Relaxed structures from a DFT study of Cu on Rh's site in Rh (Fm-3m)

They can include metastable forms and reference structures, such as a clean host or a free molecule. Learned potentials proposed many of the starting structures, and made any amorphous part.

A periodic cell (CuRh215), relaxed in r2SCAN:
216
Lattice="0 11.4064 11.4064 11.4064 0 11.4064 11.4064 11.4064 0" pbc="T T T"
Cu 0 0 0
Rh 1.896 1.896 0
Rh 3.801 3.801 0
Rh 5.703 5.703 0
Rh 7.606 7.606 0
Rh 9.51 9.51 0
Rh 1.896 0 1.896
Rh 0 1.896 1.896
Rh 3.8 1.902 1.902
Rh 1.902 3.8 1.902
Rh 5.704 3.803 1.901
Rh 3.803 5.704 1.901
Rh 7.604 5.702 1.901
Rh 5.702 7.604 1.901
Rh 9.505 7.606 1.902
Rh 7.606 9.505 1.902
Rh 11.406 9.51 1.896
Rh 9.51 11.406 1.896
Rh 3.801 0 3.801
Rh 1.902 1.902 3.8
Rh 5.704 1.901 3.803
Rh 0 3.801 3.801
Rh 3.801 3.801 3.801
Rh 7.604 3.802 3.802
Rh 1.901 5.704 3.803
Rh 5.703 5.703 3.802
Rh 9.505 5.702 3.803
Rh 3.802 7.604 3.802
Rh 7.606 7.606 3.801
Rh 11.406 7.606 3.801
Rh 5.702 9.505 3.803
Rh 9.505 9.505 3.8
Rh 7.606 11.406 3.801
Rh 11.406 11.406 3.793
Rh 5.703 0 5.703
Rh 3.803 1.901 5.704
Rh 7.604 1.901 5.702
Rh 1.901 3.803 5.704
Rh 5.703 3.802 5.703
Rh 9.505 3.803 5.702
Rh 0 5.703 5.703
Rh 3.802 5.703 5.703
Rh 7.604 5.703 5.703
Rh 11.406 5.703 5.703
Rh 1.901 7.604 5.702
Rh 5.703 7.604 5.703
Rh 9.505 7.604 5.704
Rh 13.308 7.604 5.704
Rh 3.803 9.505 5.702
Rh 7.604 9.505 5.704
Rh 11.406 9.506 5.701
Rh 15.209 9.505 5.704
Rh 5.703 11.406 5.703
Rh 9.506 11.406 5.701
Rh 13.307 11.406 5.701
Rh 7.604 13.308 5.704
Rh 11.406 13.307 5.701
Rh 9.505 15.209 5.704
Rh 7.606 0 7.606
Rh 5.702 1.901 7.604
Rh 9.505 1.902 7.606
Rh 3.802 3.802 7.604
Rh 7.606 3.801 7.606
Rh 11.406 3.801 7.606
Rh 1.901 5.702 7.604
Rh 5.703 5.703 7.604
Rh 9.505 5.704 7.604
Rh 13.308 5.704 7.604
Rh 0 7.606 7.606
Rh 3.801 7.606 7.606
Rh 7.604 7.604 7.604
Rh 11.406 7.606 7.606
Rh 15.209 7.604 7.604
Rh 1.902 9.505 7.606
Rh 5.704 9.505 7.604
Rh 9.506 9.506 7.604
Rh 13.307 9.506 7.604
Rh 17.108 9.505 7.604
Rh 3.801 11.406 7.606
Rh 7.606 11.406 7.606
Rh 11.406 11.406 7.604
Rh 15.207 11.406 7.606
Rh 5.704 13.308 7.604
Rh 9.506 13.307 7.604
Rh 13.307 13.307 7.604
Rh 7.604 15.209 7.604
Rh 11.406 15.207 7.606
Rh 9.505 17.108 7.604
Rh 9.51 0 9.51
Rh 7.606 1.902 9.505
Rh 11.406 1.896 9.51
Rh 5.702 3.803 9.505
Rh 9.505 3.8 9.505
Rh 3.803 5.702 9.505
Rh 7.604 5.704 9.505
Rh 11.406 5.701 9.506
Rh 15.209 5.704 9.505
Rh 1.902 7.606 9.505
Rh 5.704 7.604 9.505
Rh 9.506 7.604 9.506
Rh 13.307 7.604 9.506
Rh 17.108 7.604 9.505
Rh 0 9.51 9.51
Rh 3.8 9.505 9.505
Rh 7.604 9.506 9.506
Rh 11.406 9.505 9.505
Rh 15.209 9.506 9.506
Rh 1.896 11.406 9.51
Rh 5.701 11.406 9.506
Rh 9.505 11.406 9.505
Rh 13.307 11.406 9.505
Rh 17.112 11.406 9.506
Rh 7.604 13.307 9.506
Rh 11.406 13.307 9.505
Rh 15.209 13.307 9.506
Rh 5.704 15.209 9.505
Rh 9.506 15.209 9.506
Rh 13.307 15.209 9.506
Rh 7.604 17.108 9.505
Rh 11.406 17.112 9.506
Rh 9.51 1.896 11.406
Rh 7.606 3.801 11.406
Rh 11.406 3.793 11.406
Rh 5.703 5.703 11.406
Rh 9.506 5.701 11.406
Rh 13.307 5.701 11.406
Rh 3.801 7.606 11.406
Rh 7.606 7.606 11.406
Rh 11.406 7.604 11.406
Rh 15.207 7.606 11.406
Rh 1.896 9.51 11.406
Rh 5.701 9.506 11.406
Rh 9.505 9.505 11.406
Rh 13.307 9.505 11.406
Rh 17.112 9.506 11.406
Rh 3.793 11.406 11.406
Rh 7.604 11.406 11.406
Rh 11.406 11.406 11.406
Rh 15.209 11.406 11.406
Rh 19.02 11.406 11.406
Rh 5.701 13.307 11.406
Rh 9.505 13.307 11.406
Rh 13.307 13.307 11.406
Rh 17.112 13.307 11.406
Rh 7.606 15.207 11.406
Rh 11.406 15.209 11.406
Rh 15.207 15.207 11.406
Rh 9.506 17.112 11.406
Rh 13.307 17.112 11.406
Rh 11.406 19.02 11.406
Rh 7.604 5.704 13.308
Rh 11.406 5.701 13.307
Rh 5.704 7.604 13.308
Rh 9.506 7.604 13.307
Rh 13.307 7.604 13.307
Rh 7.604 9.506 13.307
Rh 11.406 9.505 13.307
Rh 15.209 9.506 13.307
Rh 5.701 11.406 13.307
Rh 9.505 11.406 13.307
Rh 13.307 11.406 13.307
Rh 17.112 11.406 13.307
Rh 7.604 13.307 13.307
Rh 11.406 13.307 13.307
Rh 15.209 13.307 13.307
Rh 19.012 13.308 13.308
Rh 9.506 15.209 13.307
Rh 13.307 15.209 13.307
Rh 17.108 15.209 13.308
Rh 20.911 15.207 13.308
Rh 11.406 17.112 13.307
Rh 15.209 17.108 13.308
Rh 13.308 19.012 13.308
Rh 15.207 20.911 13.308
Rh 9.505 5.704 15.209
Rh 7.604 7.604 15.209
Rh 11.406 7.606 15.207
Rh 5.704 9.505 15.209
Rh 9.506 9.506 15.209
Rh 13.307 9.506 15.209
Rh 7.606 11.406 15.207
Rh 11.406 11.406 15.209
Rh 15.207 11.406 15.207
Rh 9.506 13.307 15.209
Rh 13.307 13.307 15.209
Rh 17.108 13.308 15.209
Rh 20.911 13.308 15.207
Rh 11.406 15.207 15.207
Rh 15.209 15.209 15.209
Rh 19.012 15.207 15.207
Rh 13.308 17.108 15.209
Rh 17.11 17.11 15.209
Rh 15.207 19.012 15.207
Rh 13.308 20.911 15.207
Rh 9.505 7.604 17.108
Rh 7.604 9.505 17.108
Rh 11.406 9.506 17.112
Rh 9.506 11.406 17.112
Rh 13.307 11.406 17.112
Rh 11.406 13.307 17.112
Rh 15.209 13.308 17.108
Rh 13.308 15.209 17.108
Rh 17.11 15.209 17.11
Rh 15.209 17.11 17.11
Rh 19.01 17.11 17.11
Rh 17.11 19.01 17.11
Rh 11.406 11.406 19.02
Rh 13.308 13.308 19.012
Rh 15.207 15.207 19.012
Rh 17.11 17.11 19.01
Rh 19.012 19.012 19.012
Rh 20.911 20.911 19.012
Rh 15.207 13.308 20.911
Rh 13.308 15.207 20.911
Rh 20.911 19.012 20.911
Rh 19.012 20.911 20.911
